Relaxed point defects in MgHgSi2As4 (I-4)

Each is one defect in a periodic cell, named by the atoms that it adds and removes. Nearby atoms may have rearranged, and its site needn't be the most stable one. Unless it was free, the lattice is the bulk crystal's, which may come from another functional.

B in place of one Si atom (As24BHg6Mg6Si11, charge -1), loosely relaxed in r2SCAN:
48
Lattice="-8.8508 2.9503 -5.4391 -2.9503 8.8508 5.4391 2.9503 8.8508 -5.4391" pbc="T T T"
Hg -5.845 8.813 -8.237
As -7.399 7.155 -6.786
As -4.427 10.588 -6.764
As -7.409 13.077 -6.769
Si -5.834 5.9 -5.527
Mg -2.932 8.835 -5.523
Mg -8.835 8.847 -5.432
Si -0.011 11.785 -5.448
Si -5.907 11.863 -5.392
Mg -2.972 14.722 -5.366
Mg -8.827 14.774 -5.37
Si -5.896 17.628 -5.388
Mg -8.849 20.631 -5.438
As -7.096 4.399 -4.166
As -4.644 7.421 -4.14
As 1.202 7.381 -4.142
As -7.15 10.309 -4.092
As -1.287 10.302 -4.11
As -4.793 13.458 -3.999
As -7.026 16.059 -3.984
Hg -3.036 11.892 -2.783
Si -5.9 2.949 -2.727
Hg -8.805 5.888 -2.738
Hg -2.961 5.911 -2.743
Si -5.891 8.849 -2.724
Si -0.01 8.852 -2.731
B -5.912 14.748 -2.742
Si 0.011 14.737 -2.711
Hg -8.778 11.863 -2.601
Hg -3.041 17.631 -2.647
As -4.614 15.868 -1.456
As -7.183 13.629 -1.448
As -1.467 1.67 -1.337
As -4.457 4.216 -1.318
As -7.317 7.577 -1.318
As -1.444 7.587 -1.328
As -10.316 10.067 -1.298
As -4.438 10.104 -1.329
As -1.442 13.482 -1.315
Mg -5.933 11.822 -0.057
Si -3.026 14.745 -0.075
Si -2.952 8.838 0.002
As -1.698 4.435 1.328
As -7.596 10.349 1.324
As -4.216 13.227 1.317
As -4.195 7.349 1.363
As -1.694 10.321 1.357
Si -2.959 11.783 2.71

B in place of one Si atom (As24BHg6Mg6Si11, charge +1), loosely relaxed in r2SCAN:
48
Lattice="-8.8508 2.9503 -5.4391 -2.9503 8.8508 5.4391 2.9503 8.8508 -5.4391" pbc="T T T"
Hg -6.234 9.126 -7.896
As -7.487 13.13 -6.866
As -7.392 7.107 -6.762
As -4.443 10.658 -6.718
Si -5.819 5.898 -5.472
Mg -2.986 8.839 -5.545
Si -6.047 11.924 -5.448
Mg -8.888 14.737 -5.362
Mg -2.906 14.764 -5.378
Si -5.786 17.584 -5.429
As -7.111 4.402 -4.165
As 1.165 7.451 -4.216
As -1.272 10.277 -4.225
As -5.071 13.777 -4.17
As -6.712 15.67 -4.178
As -4.62 7.429 -4.14
As -7.181 10.342 -4.105
Hg -8.789 5.909 -2.77
Si -5.863 8.891 -2.784
Si -0.057 8.861 -2.778
Si -5.917 2.96 -2.741
Hg -2.977 5.921 -2.707
Hg -8.787 11.843 -2.564
Hg -3.003 17.61 -2.628
Hg -2.657 11.645 -2.498
B -5.903 14.712 -2.464
As -7.237 7.581 -1.387
As -4.586 15.891 -1.383
As -1.448 1.668 -1.34
As -4.47 4.21 -1.321
As -1.451 7.601 -1.342
As -10.287 10.009 -1.258
As -4.46 10.147 -1.322
As -7.205 13.569 -1.333
As -1.415 13.554 -1.291
Si -2.935 2.954 -0.046
Mg -0.002 5.9 -0.005
Si -2.943 8.853 -0.001
Mg -11.756 11.783 -0.038
Si -3.057 14.732 -0.026
Mg -5.945 11.789 0.054
As -1.693 4.432 1.316
As -4.172 7.366 1.372
As -7.611 10.293 1.392
As -1.69 10.301 1.389
As -4.219 13.229 1.362
Si -2.896 5.901 2.708
Si -2.959 11.772 2.706

B in place of one Si atom (As24BHg6Mg6Si11, atomic moments summing to 0.5 μB), relaxed in r2SCAN:
48
Lattice="-8.8508 2.9503 -5.4391 -2.9503 8.8508 5.4391 2.9503 8.8508 -5.4391" pbc="T T T"
Hg -5.884 8.84 -8.183
As -7.398 7.134 -6.784
As -7.406 13.097 -6.771
As -4.404 10.602 -6.75
Si -5.836 5.898 -5.5
Mg -2.929 8.839 -5.497
Mg -8.831 8.87 -5.457
Si -5.921 11.87 -5.382
Mg -2.957 14.725 -5.355
Mg -8.843 14.77 -5.363
Si -5.886 17.622 -5.368
Mg -8.844 20.631 -5.435
As -7.107 4.398 -4.156
As -4.647 7.425 -4.13
As 1.206 7.39 -4.132
As -7.169 10.318 -4.086
As -1.272 10.313 -4.107
As -4.809 13.487 -3.976
As -7.013 16.033 -3.957
Hg -8.811 5.898 -2.751
Si -5.891 2.958 -2.729
Hg -2.968 5.913 -2.742
Si -5.908 8.848 -2.725
Si -0.008 8.861 -2.721
Hg -2.994 11.871 -2.745
B -5.914 14.745 -2.658
Hg -8.775 11.857 -2.582
Hg -3.031 17.622 -2.634
As -7.198 13.622 -1.414
As -4.603 15.874 -1.422
As -1.464 1.667 -1.326
As -4.452 4.217 -1.312
As -7.323 7.566 -1.311
As -1.452 7.598 -1.34
As -10.311 10.06 -1.278
As -4.46 10.116 -1.339
As -1.443 13.519 -1.326
Si -2.95 2.943 -0.008
Si -2.943 8.855 -0.005
Mg -5.945 11.812 -0.031
Si -3.03 14.749 -0.044
As -1.684 4.455 1.313
As -4.221 13.218 1.326
As -4.194 7.367 1.355
As -7.589 10.334 1.352
As -1.688 10.316 1.371
Si -2.918 5.91 2.719
Si -2.968 11.772 2.714

One Mg vacancy (As32Hg8Mg7Si16, net moment 1.6 μB), relaxed in r2SCAN:
63
Lattice="-11.8011 0 0 0 -11.8011 0 17.7016 17.7016 10.8782" pbc="T T T"
Si -8.875 -8.887 0.006
Mg -5.898 -5.9 0.001
Mg 0.002 -5.901 0.015
Si -2.921 -2.913 0.006
As 1.59 1.313 1.148
As -1.585 -1.312 1.151
As -7.609 -7.374 1.337
As -4.187 -4.426 1.337
As -7.604 -1.446 1.332
As -4.193 1.444 1.333
As -1.691 -7.365 1.353
As 1.695 -4.437 1.352
Hg -0.062 -2.863 2.642
Hg 0.069 2.863 2.641
Si -2.942 -5.897 2.715
Si 2.947 -5.904 2.715
Hg -5.904 -2.938 2.723
Si -2.903 -0.022 2.67
Si 2.908 0.022 2.668
Hg -5.893 2.938 2.723
As 4.402 -4.656 4.102
As -1.487 -4.628 4.086
As -4.378 -1.246 4.095
As 1.495 -1.248 4.086
As -1.489 1.249 4.086
As 4.383 1.244 4.094
As 1.491 4.628 4.086
As -4.397 4.656 4.103
Mg 2.948 -2.946 5.428
Si 0.002 0 5.432
Si 5.903 -0.001 5.44
Mg -2.942 2.947 5.428
Si 0.003 5.9 5.439
Si 5.903 5.901 5.447
Mg 2.957 2.955 5.45
Mg 8.849 8.845 5.452
As 1.248 1.501 6.776
As 7.148 1.521 6.784
As 4.655 4.408 6.793
As 10.531 4.412 6.793
As 1.275 7.39 6.793
As 7.151 7.392 6.793
As 4.658 10.28 6.786
As 10.559 10.299 6.776
Si 5.926 2.995 8.21
Si 11.8 2.955 8.163
Hg 8.766 5.835 8.238
Hg 3.038 5.963 8.235
Si 5.881 8.805 8.211
Si 11.807 8.845 8.164
Hg 2.965 11.807 8.156
Hg 8.84 11.795 8.155
As 13.267 4.207 9.527
As 10.34 7.593 9.527
As 7.348 10.096 9.547
As 13.278 10.09 9.542
As 4.458 13.507 9.547
As 10.33 13.511 9.542
As 7.216 4.312 9.729
As 4.587 7.487 9.728
Mg 11.803 5.9 10.864
Si 14.789 8.824 10.874
Si 8.817 14.777 10.872

One Hg vacancy (As32Hg7Mg8Si16, net moment 1.7 μB), relaxed in r2SCAN:
63
Lattice="-11.8011 0 0 0 -11.8011 0 17.7016 17.7016 10.8782" pbc="T T T"
Si -8.884 -8.876 0.066
Si -2.917 -8.826 0.066
Mg -0.063 -6 0.134
Mg 0.063 0.099 0.134
As -7.58 -7.342 1.319
As -4.189 -4.46 1.33
As 1.697 -4.451 1.306
As -7.612 -1.441 1.33
As -1.697 -1.45 1.306
As -4.221 1.442 1.319
As -1.616 -7.543 1.594
As 1.616 1.642 1.594
Si -2.925 -5.93 2.698
Si 2.941 -5.905 2.693
Hg -5.901 -2.95 2.719
Hg 0 -2.95 2.71
Si -2.941 0.004 2.693
Si 2.925 0.03 2.698
Hg -5.901 2.95 2.737
As -1.406 1.295 3.933
As 1.406 4.606 3.933
As 4.374 -4.655 4.115
As -1.51 -4.639 4.101
As 1.51 -1.261 4.101
As -4.374 -1.245 4.115
As 4.406 1.233 4.108
As -4.406 4.668 4.108
Mg -2.89 2.94 5.333
Mg 2.89 2.96 5.333
Si -0.022 0.01 5.38
Si 5.919 0.01 5.445
Si 0.022 5.89 5.38
Si 5.882 5.891 5.445
Mg 8.854 8.839 5.462
Mg 2.947 8.862 5.462
As 1.245 1.498 6.735
As 10.556 4.403 6.735
As 7.192 1.525 6.757
As 4.609 4.375 6.757
As 1.25 7.387 6.778
As 7.133 7.393 6.782
As 4.668 10.309 6.782
As 10.551 10.315 6.778
Si 11.801 2.95 8.126
Hg 8.859 5.882 8.14
Hg 2.942 11.819 8.14
Si 5.901 2.95 8.165
Hg 2.972 5.914 8.178
Si 5.901 8.851 8.184
Si 11.801 8.851 8.172
Hg 8.829 11.787 8.178
As 13.258 4.186 9.525
As 10.344 13.515 9.525
As 7.325 4.246 9.568
As 4.46 7.599 9.583
As 10.321 7.604 9.552
As 7.341 10.103 9.583
As 13.281 10.098 9.552
As 4.476 13.455 9.568
Mg 11.795 5.89 10.85
Mg 11.807 11.812 10.85
Si 14.761 14.739 10.861
Si 8.841 14.763 10.861

Ge in place of one As atom (As23GeHg6Mg6Si12, charge +1), relaxed in r2SCAN:
48
Lattice="-8.8508 2.9503 -5.4391 -2.9503 8.8508 5.4391 2.9503 8.8508 -5.4391" pbc="T T T"
Si -2.972 11.795 -8.163
Hg -5.933 14.786 -8.104
Hg -6.09 8.997 -7.916
As -7.408 7.105 -6.751
As -7.508 13.085 -6.828
As -4.42 10.606 -6.726
Si -6.023 11.874 -5.472
Si -5.943 5.873 -5.37
Mg -3.023 8.865 -5.441
Ge -4.948 13.703 -4.324
As -6.763 15.747 -4.291
As -1.256 10.289 -4.207
As -7.203 4.398 -4.052
As -4.664 7.399 -4.119
As 1.253 7.432 -4.135
As -7.191 10.305 -4.15
Si -5.892 8.893 -2.788
Si -0.041 8.857 -2.779
Hg -2.966 5.918 -2.715
Hg -8.856 11.758 -2.705
Hg -2.726 11.725 -2.579
Si -5.867 14.648 -2.383
As -4.441 4.193 -1.352
As -7.254 7.601 -1.381
As -1.462 7.613 -1.365
As -4.469 10.172 -1.365
As -1.426 1.677 -1.325
As -10.308 10.033 -1.275
As -1.431 13.574 -1.333
As -7.423 13.42 -1.185
As -4.428 16.06 -1.22
Si -2.931 2.955 -0.045
Mg -5.799 5.931 -0.004
Mg -0.033 5.899 -0.034
Si -8.758 8.764 -0.01
Si -2.941 8.891 -0.043
Mg -11.754 11.785 -0.019
Mg -0.046 11.815 0.024
Si -2.959 14.762 0.04
Mg -5.909 11.766 0.096
As -1.706 4.45 1.314
As -4.159 7.398 1.326
As -1.692 10.338 1.349
As -7.627 10.301 1.376
As -4.187 13.25 1.355
Si -2.906 5.93 2.692
Hg -5.887 8.842 2.719
Si -2.954 11.776 2.711

Ge in place of one As atom (As47GeHg12Mg12Si24, charge -1), relaxed in r2SCAN:
96
Lattice="-8.8508 -8.8508 -5.4391 -8.8508 8.8508 5.4391 -5.9005 5.9005 -10.8782" pbc="T T T"
As -13.056 -1.494 -14.977
Hg -14.772 -0.014 -13.559
As -13.253 -4.211 -12.216
As -19.139 1.694 -12.206
As -13.243 1.709 -12.221
Mg -11.792 -5.877 -10.861
Si -14.74 -2.942 -10.863
Mg -17.674 -0.009 -10.877
Mg -11.754 0.018 -10.91
Si -14.759 2.938 -10.875
Si -8.843 2.949 -10.876
Mg -23.592 5.899 -10.874
Mg -17.702 5.892 -10.879
Mg -11.809 5.888 -10.882
Ge -13.507 -1.349 -9.649
As -19.416 4.454 -9.554
As -7.606 4.458 -9.557
As -10.117 7.338 -9.557
As -10.107 -4.431 -9.505
As -16.005 1.456 -9.527
As -10.088 1.458 -9.538
As -13.505 4.441 -9.549
As -15.996 7.342 -9.549
Hg -11.935 -2.828 -8.324
Si -14.735 -0.012 -8.155
Hg -17.702 2.959 -8.174
Hg -5.895 2.956 -8.163
Si -20.661 5.895 -8.156
Si -14.746 5.892 -8.157
Si -8.869 5.896 -8.167
Hg -17.699 8.85 -8.164
Hg -11.799 8.855 -8.164
Si -8.858 -0.008 -8.139
Hg -11.829 2.919 -8.133
As -10.29 -7.147 -6.756
As -10.309 -1.266 -6.775
As -7.395 1.252 -6.784
As -16.193 4.647 -6.762
As -10.304 4.64 -6.77
As -19.182 7.126 -6.789
As -13.295 7.141 -6.774
As -7.422 7.11 -6.777
As -16.19 10.546 -6.769
As -16.2 -1.221 -6.743
As -13.323 1.25 -6.732
Mg -14.736 -2.962 -5.481
Mg -8.864 -2.951 -5.439
Si -11.791 -0.004 -5.444
Si -5.896 0.014 -5.441
Mg -8.855 2.934 -5.435
Mg -14.752 2.952 -5.411
Si -17.701 5.884 -5.425
Si -11.791 5.901 -5.431
Mg -14.748 8.837 -5.44
Si -11.8 11.791 -5.443
As -10.56 -4.411 -4.104
As -13.052 -1.51 -4.118
As -7.149 -1.491 -4.122
As -16.463 1.498 -4.095
As -10.561 1.5 -4.1
As -4.654 1.513 -4.105
As -13.049 4.411 -4.093
As -7.156 4.375 -4.122
As -16.46 7.411 -4.11
As -10.539 7.402 -4.1
As -13.049 10.289 -4.117
Si -11.802 -2.953 -2.724
Si -5.91 -2.934 -2.728
Hg -14.744 -0.002 -2.731
Hg -8.852 0.005 -2.716
Hg -2.962 0.018 -2.703
Si -17.706 2.957 -2.717
Si -11.795 2.958 -2.711
Si -5.899 2.962 -2.708
Hg -14.766 5.913 -2.714
Hg -8.8 5.91 -2.715
Si -11.794 8.854 -2.719
As -4.415 4.2 -1.364
As -10.353 -1.707 -1.338
As -4.453 -1.708 -1.332
As -13.246 1.704 -1.327
As -7.343 1.7 -1.327
As -16.254 4.193 -1.326
As -10.337 4.201 -1.335
As -13.244 7.608 -1.328
As -10.359 10.108 -1.325
Si -14.75 2.95 0.009
Si -8.845 2.944 0.002
Si -2.967 2.946 -0.001
Mg -11.796 5.894 -0.004
Si -8.867 8.849 0.016
As -13.505 4.461 1.332
As -7.597 4.46 1.32
As -10.118 7.351 1.348
Si -8.849 5.901 2.717
As -7.399 7.144 4.102

Ge in place of one As atom (As47GeHg12Mg12Si24, atomic moments summing to 0.5 μB), relaxed in r2SCAN:
96
Lattice="-8.8508 -8.8508 -5.4391 -8.8508 8.8508 5.4391 -5.9005 5.9005 -10.8782" pbc="T T T"
As -13.056 -1.495 -14.982
Hg -14.768 -0.005 -13.584
As -13.262 -4.21 -12.218
As -19.14 1.7 -12.203
As -13.239 1.653 -12.167
Si -14.754 2.932 -10.866
Si -8.842 2.957 -10.876
Mg -17.698 5.89 -10.875
Mg -11.807 5.896 -10.879
Mg -11.712 -0.039 -10.838
As -10.085 -4.462 -9.552
As -13.505 4.445 -9.554
As -7.602 4.467 -9.554
As -10.112 7.37 -9.575
Ge -13.539 -1.452 -9.528
As -16.012 1.455 -9.528
As -10.083 1.472 -9.524
As -19.415 4.455 -9.549
As -15.993 7.34 -9.546
Hg -11.754 -2.884 -8.227
Si -8.835 0.009 -8.154
Hg -17.711 2.962 -8.16
Hg -5.894 2.954 -8.174
Si -20.665 5.895 -8.158
Si -14.742 5.891 -8.156
Si -8.864 5.917 -8.182
Hg -17.689 8.861 -8.172
Hg -11.802 8.857 -8.151
Si -14.765 0.015 -8.118
Hg -11.825 2.945 -8.134
As -10.297 -7.14 -6.767
As -10.287 -1.222 -6.756
As -7.389 1.251 -6.775
As -16.188 4.648 -6.765
As -10.3 4.659 -6.78
As -19.181 7.13 -6.8
As -13.3 7.145 -6.774
As -7.424 7.138 -6.784
As -16.192 10.552 -6.766
As -16.216 -1.234 -6.739
As -13.323 1.273 -6.731
Si -11.805 -5.873 -5.465
Mg -8.866 2.937 -5.456
Mg -14.755 -2.94 -5.437
Mg -8.85 -2.95 -5.439
Si -11.809 0.018 -5.428
Si -5.901 -0.004 -5.432
Mg -14.756 2.966 -5.399
Mg -2.959 2.954 -5.44
Si -17.692 5.896 -5.443
Si -11.795 5.904 -5.436
Si -5.926 5.886 -5.449
Mg -14.748 8.842 -5.443
Mg -8.843 8.844 -5.431
Si -11.801 11.795 -5.437
As -10.555 -4.394 -4.113
As -13.046 -1.5 -4.105
As -7.152 -1.508 -4.092
As -16.457 1.494 -4.097
As -10.556 1.508 -4.094
As -4.663 1.506 -4.107
As -13.042 4.412 -4.093
As -7.184 4.386 -4.118
As -16.452 7.402 -4.108
As -10.553 7.406 -4.101
As -13.05 10.288 -4.116
Si -5.907 -2.969 -2.697
Si -11.796 -2.949 -2.717
Hg -14.746 -0.001 -2.712
Hg -8.851 0.006 -2.706
Hg -2.968 0.013 -2.704
Si -17.693 2.948 -2.714
Si -11.798 2.962 -2.705
Si -5.916 2.962 -2.736
Hg -14.751 5.911 -2.708
Hg -8.842 5.914 -2.709
Si -11.801 8.854 -2.713
As -4.458 4.243 -1.385
As -10.345 -1.71 -1.33
As -4.458 -1.709 -1.324
As -13.243 1.701 -1.324
As -7.339 1.714 -1.322
As -16.251 4.199 -1.331
As -10.346 4.204 -1.323
As -13.243 7.603 -1.319
As -10.359 10.105 -1.327
Mg -17.694 0.005 -0.002
Si -14.752 2.948 0.005
Si -8.849 2.95 0.007
Mg -11.802 5.896 0.009
Si -8.872 8.852 0.021
As -13.511 4.453 1.335
As -7.603 4.457 1.333
As -10.118 7.353 1.35
Si -8.851 5.907 2.724
As -7.399 7.145 4.107

Li in place of one Mg atom (As24Hg6LiMg5Si12, charge +1), relaxed in r2SCAN:
48
Lattice="-8.8508 2.9503 -5.4391 -2.9503 8.8508 5.4391 2.9503 8.8508 -5.4391" pbc="T T T"
Hg -5.894 8.884 -8.208
Si -2.948 11.828 -8.115
As -7.381 7.181 -6.783
As -4.417 10.553 -6.771
As -7.374 13.052 -6.751
Si -5.871 5.893 -5.435
Mg -8.844 8.817 -5.396
Mg -2.955 8.834 -5.438
Si -5.913 11.789 -5.406
Si 0.007 11.797 -5.4
Mg -8.838 14.749 -5.43
Mg -2.935 14.748 -5.394
Si -5.89 17.675 -5.443
As -7.144 4.316 -4.233
As 1.264 7.491 -4.168
As -4.636 7.39 -4.089
As -7.152 10.279 -4.078
As -1.236 10.261 -4.094
As -4.64 13.281 -4.095
As -7.137 16.198 -4.102
Hg -8.797 5.822 -2.761
Hg -2.909 5.906 -2.704
Si -5.893 8.832 -2.705
Si 0.009 8.823 -2.666
Hg -8.933 11.742 -2.694
Hg -2.959 11.791 -2.687
Si -5.892 14.73 -2.711
Si 0.043 14.741 -2.679
As -7.368 13.478 -1.366
As -1.442 1.683 -1.288
As -4.422 4.223 -1.306
As -7.325 7.56 -1.33
As -1.433 7.57 -1.285
As -4.433 10.077 -1.308
As -1.432 13.49 -1.322
As -4.44 16.018 -1.345
As -10.383 10.121 -1.233
Si -2.941 8.827 0.024
Mg -5.887 11.811 -0.023
Si -2.924 14.761 0.02
Li -0.011 17.677 -0.004
As -7.608 10.389 1.319
As -1.699 10.357 1.33
As -4.202 13.256 1.318
As -1.683 4.422 1.374
As -4.174 7.336 1.367
Hg -5.867 8.869 2.727
Si -2.95 11.792 2.751

Li in place of one Mg atom (As48Hg12LiMg11Si24, charge -1), relaxed in r2SCAN:
96
Lattice="-8.8508 -8.8508 -5.4391 -8.8508 8.8508 5.4391 -5.9005 5.9005 -10.8782" pbc="T T T"
As -13.072 -1.564 -15.073
Hg -14.704 -0.055 -13.665
As -13.249 -4.196 -12.224
As -19.142 1.701 -12.206
As -13.258 1.696 -12.228
Mg -11.806 0 -10.89
Si -14.751 2.944 -10.887
Si -8.851 2.962 -10.856
As -10.106 -4.454 -9.551
As -13.512 -1.445 -9.554
As -19.418 4.453 -9.554
As -13.508 4.454 -9.554
As -7.59 4.52 -9.632
As -10.099 7.353 -9.554
As -10.111 1.442 -9.546
As -16.007 1.451 -9.547
As -16.009 7.351 -9.548
Hg -11.805 -2.948 -8.164
Si -14.754 0.002 -8.159
Si -8.854 0.003 -8.152
Hg -17.719 2.962 -8.165
Hg -11.801 2.956 -8.156
Hg -5.956 3.016 -8.223
Si -20.665 5.924 -8.179
Si -14.754 5.903 -8.16
Si -8.844 5.884 -8.181
Hg -11.795 8.856 -8.171
Hg -17.705 8.871 -8.144
As -16.197 -1.248 -6.763
As -10.303 -1.248 -6.763
As -13.305 1.247 -6.77
As -7.39 1.256 -6.79
As -16.197 4.65 -6.766
As -10.295 4.655 -6.769
As -19.206 7.149 -6.779
As -7.402 7.146 -6.794
As -13.306 7.153 -6.775
As -16.2 10.563 -6.76
As -10.233 -7.165 -6.685
Si -11.794 -5.903 -5.46
Si -5.904 5.901 -5.456
Mg -8.843 8.839 -5.452
Si -11.816 11.802 -5.457
Mg -8.856 -2.961 -5.433
Mg -14.749 -2.949 -5.425
Si -11.811 -0.005 -5.427
Si -5.901 0.007 -5.438
Mg -14.759 2.942 -5.425
Mg -8.847 2.944 -5.448
Mg -2.961 2.953 -5.446
Si -17.708 5.902 -5.44
Si -11.803 5.902 -5.443
Mg -14.75 8.86 -5.432
As -10.557 -4.41 -4.104
As -13.064 -1.49 -4.083
As -7.151 -1.501 -4.112
As -16.464 1.505 -4.094
As -10.558 1.508 -4.111
As -4.65 1.498 -4.098
As -13.054 4.405 -4.107
As -7.154 4.404 -4.114
As -16.46 7.407 -4.11
As -10.559 7.409 -4.112
As -13.055 10.312 -4.096
Si -11.8 -2.955 -2.725
Si -5.897 -2.944 -2.713
Hg -14.82 -0.041 -2.652
Hg -8.853 0.003 -2.72
Hg -2.897 0.059 -2.656
Si -17.725 2.946 -2.699
Si -11.808 2.952 -2.716
Si -5.901 2.957 -2.725
Hg -14.763 5.904 -2.705
Hg -8.855 5.908 -2.72
Si -11.805 8.86 -2.719
As -10.356 -1.704 -1.335
As -4.438 -1.701 -1.344
As -13.258 1.701 -1.339
As -7.345 1.704 -1.33
As -16.254 4.195 -1.329
As -10.356 4.2 -1.333
As -4.461 4.206 -1.335
As -13.244 7.605 -1.325
As -10.352 10.096 -1.328
Mg -11.812 -0.001 -0.005
Mg -5.889 -0.007 -0.007
Si -14.757 2.94 0.016
Si -8.852 2.951 0.002
Mg -11.794 5.907 0.015
Si -8.853 8.849 0.015
As -13.509 4.461 1.328
As -7.611 4.456 1.333
As -10.1 7.353 1.35
Si -8.833 5.913 2.742
As -7.468 7.166 4.189
Li -8.852 8.85 5.435

Li in place of one Mg atom (As48Hg12LiMg11Si24, atomic moments summing to 0.5 μB), relaxed in r2SCAN:
96
Lattice="-8.8508 -8.8508 -5.4391 -8.8508 8.8508 5.4391 -5.9005 5.9005 -10.8782" pbc="T T T"
As -13.085 -1.548 -15.064
Hg -14.713 -0.049 -13.637
As -13.244 -4.2 -12.221
As -19.146 1.692 -12.202
As -13.253 1.696 -12.223
Mg -11.806 -0.002 -10.886
Si -14.754 2.942 -10.884
Si -8.849 2.95 -10.863
As -13.511 -1.445 -9.553
As -13.507 4.448 -9.551
As -7.588 4.501 -9.614
As -10.116 -4.454 -9.547
As -16.006 1.445 -9.547
As -10.116 1.45 -9.541
As -19.41 4.449 -9.548
As -16.01 7.348 -9.545
As -10.11 7.351 -9.55
Hg -11.804 -2.938 -8.161
Si -14.756 -0.003 -8.155
Si -8.861 0.003 -8.156
Hg -17.706 2.954 -8.16
Hg -5.934 3.004 -8.207
Si -20.669 5.914 -8.187
Si -14.754 5.9 -8.159
Si -8.848 5.886 -8.18
Hg -11.801 8.848 -8.155
Hg -11.811 2.955 -8.148
Hg -17.703 8.86 -8.147
As -16.198 -1.253 -6.758
As -10.306 -1.245 -6.757
As -13.31 1.245 -6.767
As -7.392 1.252 -6.795
As -16.198 4.648 -6.765
As -10.295 4.65 -6.768
As -19.213 7.148 -6.782
As -13.308 7.146 -6.77
As -7.409 7.145 -6.789
As -16.2 10.547 -6.757
As -10.259 -7.171 -6.707
Si -5.901 5.901 -5.453
Si -11.805 11.805 -5.454
Mg -8.86 -2.955 -5.428
Si -11.813 0.002 -5.423
Si -5.898 0 -5.44
Mg -14.754 2.945 -5.427
Mg -8.845 2.94 -5.447
Si -17.713 5.895 -5.442
Si -11.8 5.9 -5.439
Mg -14.748 8.849 -5.425
Mg -8.847 8.835 -5.442
Li -14.758 14.734 -5.441
As -10.554 -4.411 -4.096
As -13.059 -1.502 -4.086
As -7.152 -1.499 -4.105
As -16.463 1.509 -4.091
As -10.557 1.507 -4.105
As -4.652 1.501 -4.087
As -13.05 4.402 -4.105
As -7.154 4.404 -4.115
As -16.469 7.403 -4.108
As -10.558 7.404 -4.107
As -13.049 10.311 -4.094
Si -11.805 -2.962 -2.716
Si -5.898 -2.954 -2.725
Hg -14.805 -0.034 -2.676
Hg -8.856 0.004 -2.712
Hg -2.91 0.024 -2.686
Si -17.723 2.946 -2.697
Si -11.803 2.954 -2.714
Si -5.904 2.96 -2.714
Hg -14.763 5.902 -2.718
Hg -8.855 5.905 -2.716
Si -11.798 8.855 -2.715
As -10.356 -1.711 -1.338
As -4.444 -1.709 -1.349
As -13.255 1.695 -1.343
As -7.346 1.705 -1.326
As -16.261 4.205 -1.332
As -10.352 4.198 -1.328
As -4.453 4.209 -1.334
As -13.246 7.599 -1.333
As -10.347 10.095 -1.327
Mg -11.807 -0.005 -0.004
Mg -5.894 -0.012 -0.007
Si -14.765 2.938 -0.002
Si -2.95 2.945 -0.007
Si -8.853 2.95 0.008
Mg -11.8 5.896 0.008
Mg -5.902 5.895 0.018
Si -8.85 8.846 0.016
Mg -11.806 11.793 -0.003
As -13.51 4.444 1.324
As -7.611 4.451 1.345
As -10.098 7.34 1.348
Si -8.84 5.904 2.751
As -7.455 7.171 4.175

Al in place of one Si atom (AlAs24Hg6Mg6Si11, charge +1), relaxed in r2SCAN:
48
Lattice="-8.8508 2.9503 -5.4391 -2.9503 8.8508 5.4391 2.9503 8.8508 -5.4391" pbc="T T T"
Si -2.969 11.776 -8.172
Hg -5.96 14.806 -8.148
Hg -6.093 9.022 -7.784
As -7.513 13.092 -6.855
As -7.401 7.077 -6.722
As -4.377 10.629 -6.664
Si -6.019 11.91 -5.509
Si -5.943 5.816 -5.353
Mg -2.963 8.844 -5.417
As -5.041 13.759 -4.372
As -6.747 15.718 -4.37
As -1.238 10.302 -4.179
As -4.658 7.384 -4.143
As 1.302 7.405 -4.079
As -7.169 10.362 -4.148
As -7.226 4.381 -4.022
Si -0.028 8.841 -2.784
Si -5.87 8.905 -2.824
Hg -2.959 5.914 -2.733
Hg -8.886 11.771 -2.686
Hg -2.699 11.681 -2.507
Al -5.905 14.726 -2.297
As -4.439 4.181 -1.364
As -7.257 7.617 -1.445
As -1.461 7.611 -1.37
As -4.476 10.159 -1.352
As -1.411 1.688 -1.325
As -10.336 10.03 -1.296
As -1.431 13.576 -1.327
As -4.329 16.104 -1.2
As -7.452 13.357 -1.146
Mg -5.851 5.918 -0.067
Si -8.765 8.754 -0.074
Si -2.928 2.956 -0.046
Mg -0.002 5.925 -0.033
Si -2.95 8.872 -0.044
Mg -11.761 11.778 -0.009
Mg -0.058 11.801 -0.002
Mg -5.935 11.738 0.134
Si -2.932 14.782 0.064
As -1.707 4.476 1.285
As -4.192 7.368 1.295
As -1.7 10.33 1.342
As -4.18 13.246 1.342
As -7.652 10.249 1.382
Si -2.928 5.923 2.676
Hg -5.841 8.857 2.714
Si -2.946 11.785 2.708
